Relaxed surfaces of Pd3Au4Ag2 (P31m)

Miller indices refer to the conventional cell with roughly a = 5.0 Å, c = 6.9 Å. A slab's termination, or an adsorbate's site, needn't be the most stable one. Unless it was free, the lattice is the bulk crystal's, which may come from another functional.

A (0001) slab with O added as an adsorbate (Ag12Au24OPd18), relaxed in r2SCAN with the first 27 atoms held:
55
Lattice="0 8.5986 0 -7.4466 4.2993 0 0 0 25.9439" pbc="T T F"
Au -1.653 2.864 5.935
Au -4.14 4.299 5.935
Au -6.618 5.735 5.935
Au -1.653 5.735 5.935
Au -4.136 7.163 5.935
Au -6.622 8.599 5.935
Au -1.658 8.599 5.935
Au -4.136 10.034 5.935
Au -6.618 11.462 5.935
Pd -0.823 1.426 8.246
Pd -3.305 2.874 8.246
Pd -5.8 4.299 8.246
Pd -0.836 4.299 8.246
Pd -3.305 5.725 8.246
Pd -5.787 7.173 8.246
Pd -0.823 7.173 8.246
Pd -3.318 8.599 8.246
Pd -5.787 10.024 8.246
Au 0 0 10.51
Ag -2.482 1.433 10.524
Ag -4.964 2.866 10.524
Ag 0 2.866 10.524
Au -2.482 4.299 10.51
Ag -4.964 5.732 10.524
Ag 0 5.732 10.524
Ag -2.482 7.165 10.524
Au -4.964 8.599 10.51
Au -1.656 2.869 12.932
Au -4.137 4.3 12.896
Au -6.627 5.736 12.896
Au -1.655 5.733 12.896
Au -4.139 7.168 12.889
Au -6.622 8.602 12.898
Au -1.654 8.607 12.896
Au -4.139 10.036 12.898
Au -6.619 11.465 12.889
Pd -0.827 1.432 15.223
Pd -3.329 2.862 15.21
Pd -5.793 4.297 15.181
Pd -0.814 4.315 15.21
Pd -3.311 5.735 15.18
Pd -5.801 7.158 15.179
Pd -0.825 7.166 15.181
Pd -3.299 8.603 15.179
Pd -5.802 10.049 15.193
Au -0.053 0.093 17.439
Au -2.488 4.309 17.422
Au -4.957 8.585 17.394
Ag -2.503 1.449 17.484
Ag -4.907 2.869 17.537
Ag -0.003 2.892 17.484
Ag -4.959 5.744 17.46
Ag -0.031 5.684 17.537
Ag -2.495 7.167 17.46
O -6.71 11.623 18.747

A (0001) slab with O added as an adsorbate (Ag12Au24OPd18), relaxed in r2SCAN with the first 27 atoms held:
55
Lattice="0 8.5986 0 -7.4466 4.2993 0 0 0 25.9439" pbc="T T F"
Au -1.653 2.864 5.935
Au -4.14 4.299 5.935
Au -6.618 5.735 5.935
Au -1.653 5.735 5.935
Au -4.136 7.163 5.935
Au -6.622 8.599 5.935
Au -1.658 8.599 5.935
Au -4.136 10.034 5.935
Au -6.618 11.462 5.935
Pd -0.823 1.426 8.246
Pd -3.305 2.874 8.246
Pd -5.8 4.299 8.246
Pd -0.836 4.299 8.246
Pd -3.305 5.725 8.246
Pd -5.787 7.173 8.246
Pd -0.823 7.173 8.246
Pd -3.318 8.599 8.246
Pd -5.787 10.024 8.246
Au 0 0 10.51
Ag -2.482 1.433 10.524
Ag -4.964 2.866 10.524
Ag 0 2.866 10.524
Au -2.482 4.299 10.51
Ag -4.964 5.732 10.524
Ag 0 5.732 10.524
Ag -2.482 7.165 10.524
Au -4.964 8.599 10.51
Au -1.657 2.869 12.901
Au -4.137 4.296 12.908
Au -6.614 5.731 12.899
Au -1.652 5.731 12.908
Au -4.139 7.169 12.905
Au -6.619 8.596 12.89
Au -1.656 8.593 12.899
Au -4.135 10.03 12.89
Au -6.619 11.465 12.888
Pd -0.83 1.437 15.185
Pd -3.307 2.853 15.203
Pd -5.799 4.287 15.196
Pd -0.817 4.291 15.203
Pd -3.319 5.748 15.176
Pd -5.816 7.162 15.198
Pd -0.813 7.166 15.196
Pd -3.294 8.618 15.198
Pd -5.794 10.036 15.174
Au -2.506 4.34 17.41
Au -4.972 8.613 17.403
Ag -4.961 5.752 17.471
Ag -2.501 7.172 17.471
Ag -7.444 10.034 17.464
Ag -4.968 11.464 17.464
Au -7.424 12.858 17.452
Ag -7.445 7.234 17.578
Ag -2.543 10.065 17.578
O -0.739 1.28 18.82

A (0001) slab with O2H added as an adsorbate (Ag12Au24HO2Pd18), relaxed in r2SCAN with the first 27 atoms held:
57
Lattice="0 8.5986 0 -7.4466 4.2993 0 0 0 25.9439" pbc="T T F"
Au -1.653 2.864 5.935
Au -4.14 4.299 5.935
Au -6.618 5.735 5.935
Au -1.653 5.735 5.935
Au -4.136 7.163 5.935
Au -6.622 8.599 5.935
Au -1.658 8.599 5.935
Au -4.136 10.034 5.935
Au -6.618 11.462 5.935
Pd -0.823 1.426 8.246
Pd -3.305 2.874 8.246
Pd -5.8 4.299 8.246
Pd -0.836 4.299 8.246
Pd -3.305 5.725 8.246
Pd -5.787 7.173 8.246
Pd -0.823 7.173 8.246
Pd -3.318 8.599 8.246
Pd -5.787 10.024 8.246
Au 0 0 10.51
Ag -2.482 1.433 10.524
Ag -4.964 2.866 10.524
Ag 0 2.866 10.524
Au -2.482 4.299 10.51
Ag -4.964 5.732 10.524
Ag 0 5.732 10.524
Ag -2.482 7.165 10.524
Au -4.964 8.599 10.51
Au -1.653 2.865 12.887
Au -4.131 4.3 12.887
Au -6.619 5.731 12.892
Au -1.654 5.739 12.931
Au -4.14 7.163 12.892
Au -6.617 8.594 12.891
Au -1.653 8.596 12.891
Au -4.138 10.028 12.887
Au -6.623 11.462 12.893
Pd -0.816 1.429 15.194
Pd -3.302 2.858 15.17
Pd -5.779 4.297 15.186
Pd -0.814 4.285 15.189
Pd -3.327 5.733 15.204
Pd -5.797 7.14 15.204
Pd -0.817 7.184 15.218
Pd -3.299 8.588 15.176
Pd -5.798 10.028 15.176
Au -2.486 4.279 17.415
Au -0.021 8.521 17.44
Au -4.953 8.591 17.403
Ag -4.941 11.423 17.446
Ag -0.025 2.899 17.493
Ag -4.92 5.717 17.527
Ag -2.493 7.148 17.481
Ag -7.442 10.002 17.477
Ag -2.486 10.014 17.45
O -6.396 5.034 19.234
O -7.024 6.269 19.719
H -0.299 1.616 20.259

A (0001) slab with O2H added as an adsorbate (Ag12Au24HO2Pd18), relaxed in r2SCAN with the first 27 atoms held:
57
Lattice="0 8.5986 0 -7.4466 4.2993 0 0 0 25.9439" pbc="T T F"
Au -1.653 2.864 5.935
Au -4.14 4.299 5.935
Au -6.618 5.735 5.935
Au -1.653 5.735 5.935
Au -4.136 7.163 5.935
Au -6.622 8.599 5.935
Au -1.658 8.599 5.935
Au -4.136 10.034 5.935
Au -6.618 11.462 5.935
Pd -0.823 1.426 8.246
Pd -3.305 2.874 8.246
Pd -5.8 4.299 8.246
Pd -0.836 4.299 8.246
Pd -3.305 5.725 8.246
Pd -5.787 7.173 8.246
Pd -0.823 7.173 8.246
Pd -3.318 8.599 8.246
Pd -5.787 10.024 8.246
Au 0 0 10.51
Ag -2.482 1.433 10.524
Ag -4.964 2.866 10.524
Ag 0 2.866 10.524
Au -2.482 4.299 10.51
Ag -4.964 5.732 10.524
Ag 0 5.732 10.524
Ag -2.482 7.165 10.524
Au -4.964 8.599 10.51
Au -1.652 2.869 12.893
Au -4.134 4.299 12.889
Au -6.622 5.729 12.888
Au -1.652 5.73 12.892
Au -4.132 7.168 12.893
Au -6.618 8.599 12.892
Au -1.662 8.602 12.93
Au -4.136 10.031 12.892
Au -6.619 11.464 12.888
Pd -0.818 1.45 15.202
Pd -3.307 2.855 15.18
Pd -5.787 4.29 15.174
Pd -0.805 4.294 15.201
Pd -3.302 5.738 15.178
Pd -5.794 7.156 15.185
Pd -0.821 7.152 15.188
Pd -3.329 8.602 15.22
Pd -5.794 10.023 15.196
Au -7.428 4.297 17.417
Au -2.48 4.288 17.41
Ag -4.939 5.694 17.448
Au -4.88 8.58 17.443
Ag -2.458 1.437 17.483
Ag -0.004 2.826 17.515
Ag -4.947 2.861 17.46
Ag -0.022 5.774 17.487
Ag -2.458 7.149 17.477
O -6.147 8.085 19.223
O -6.774 9.331 19.705
H -0.042 4.67 20.247

A (0001) slab with O2H added as an adsorbate (Ag12Au24HO2Pd18), relaxed in r2SCAN with the first 27 atoms held:
57
Lattice="0 8.5986 0 -7.4466 4.2993 0 0 0 25.9439" pbc="T T F"
Au -1.653 2.864 5.935
Au -4.14 4.299 5.935
Au -6.618 5.735 5.935
Au -1.653 5.735 5.935
Au -4.136 7.163 5.935
Au -6.622 8.599 5.935
Au -1.658 8.599 5.935
Au -4.136 10.034 5.935
Au -6.618 11.462 5.935
Pd -0.823 1.426 8.246
Pd -3.305 2.874 8.246
Pd -5.8 4.299 8.246
Pd -0.836 4.299 8.246
Pd -3.305 5.725 8.246
Pd -5.787 7.173 8.246
Pd -0.823 7.173 8.246
Pd -3.318 8.599 8.246
Pd -5.787 10.024 8.246
Au 0 0 10.51
Ag -2.482 1.433 10.524
Ag -4.964 2.866 10.524
Ag 0 2.866 10.524
Au -2.482 4.299 10.51
Ag -4.964 5.732 10.524
Ag 0 5.732 10.524
Ag -2.482 7.165 10.524
Au -4.964 8.599 10.51
Au -1.653 2.866 12.892
Au -4.138 4.3 12.892
Au -6.619 5.733 12.894
Au -1.656 5.73 12.927
Au -4.136 7.164 12.894
Au -6.621 8.598 12.893
Au -1.652 8.601 12.888
Au -4.137 10.031 12.886
Au -6.619 11.467 12.887
Pd -0.814 1.441 15.204
Pd -3.309 2.863 15.178
Pd -5.791 4.313 15.2
Pd -0.815 4.278 15.209
Pd -3.336 5.733 15.207
Pd -5.795 7.16 15.196
Pd -0.827 7.166 15.187
Pd -3.29 8.599 15.172
Pd -5.802 10.046 15.169
Au -2.49 4.293 17.423
Au -0.042 8.516 17.423
Au -4.937 8.646 17.386
Ag -2.478 1.44 17.463
Ag -4.958 2.87 17.457
Ag -0.008 2.909 17.534
Ag -4.936 5.744 17.529
Ag -2.5 7.159 17.475
Ag -7.444 10.016 17.475
O -6.301 6.305 19.291
O -7.084 5.136 19.709
H -6.432 4.655 20.238

A (0001) slab with O2H added as an adsorbate (Ag12Au24HO2Pd18), relaxed in r2SCAN with the first 27 atoms held:
57
Lattice="0 8.5986 0 -7.4466 4.2993 0 0 0 25.9439" pbc="T T F"
Ag -2.482 1.433 5.93
Ag -4.964 2.866 5.93
Ag 0 2.866 5.93
Ag -4.964 5.732 5.93
Ag 0 5.732 5.93
Ag -2.482 7.165 5.93
Au 0 0 5.983
Au -2.482 4.299 5.983
Au -4.964 8.599 5.983
Pd -0.829 1.436 8.226
Pd -3.311 2.863 8.226
Pd -5.788 4.299 8.226
Pd -0.824 4.299 8.226
Pd -3.311 5.735 8.226
Pd -5.794 7.162 8.226
Pd -0.829 7.162 8.226
Pd -3.306 8.599 8.226
Pd -5.794 10.035 8.226
Au -1.654 2.865 10.524
Au -4.138 4.299 10.524
Au -6.619 5.734 10.524
Au -1.654 5.734 10.524
Au -4.136 7.164 10.524
Au -6.621 8.599 10.524
Au -1.656 8.599 10.524
Au -4.136 10.033 10.524
Au -6.619 11.464 10.524
Au 0 0 12.9
Ag -2.481 1.432 12.899
Ag -4.967 2.867 12.9
Ag 0.001 2.864 12.894
Au -2.483 4.299 12.887
Ag -4.967 5.732 12.894
Ag -2.484 7.169 12.902
Au -4.961 8.607 12.921
Ag -7.443 10.032 12.901
Pd -0.822 1.409 15.181
Pd -3.305 2.875 15.16
Pd -5.815 4.293 15.183
Pd -0.836 4.289 15.153
Pd -3.314 5.72 15.155
Pd -5.785 7.175 15.16
Pd -0.821 7.173 15.178
Pd -3.3 8.602 15.195
Pd -5.793 10.041 15.196
Au -1.68 5.687 17.433
Au -6.581 5.802 17.445
Au -1.661 2.854 17.458
Au -4.145 4.287 17.457
Au -4.135 7.151 17.472
Au -6.633 8.594 17.472
Au -1.716 8.581 17.498
Au -4.134 10.035 17.478
Au -6.599 11.402 17.503
O -0.367 7.995 19.288
O -7.057 4.846 19.764
H -0.306 1.053 20.21
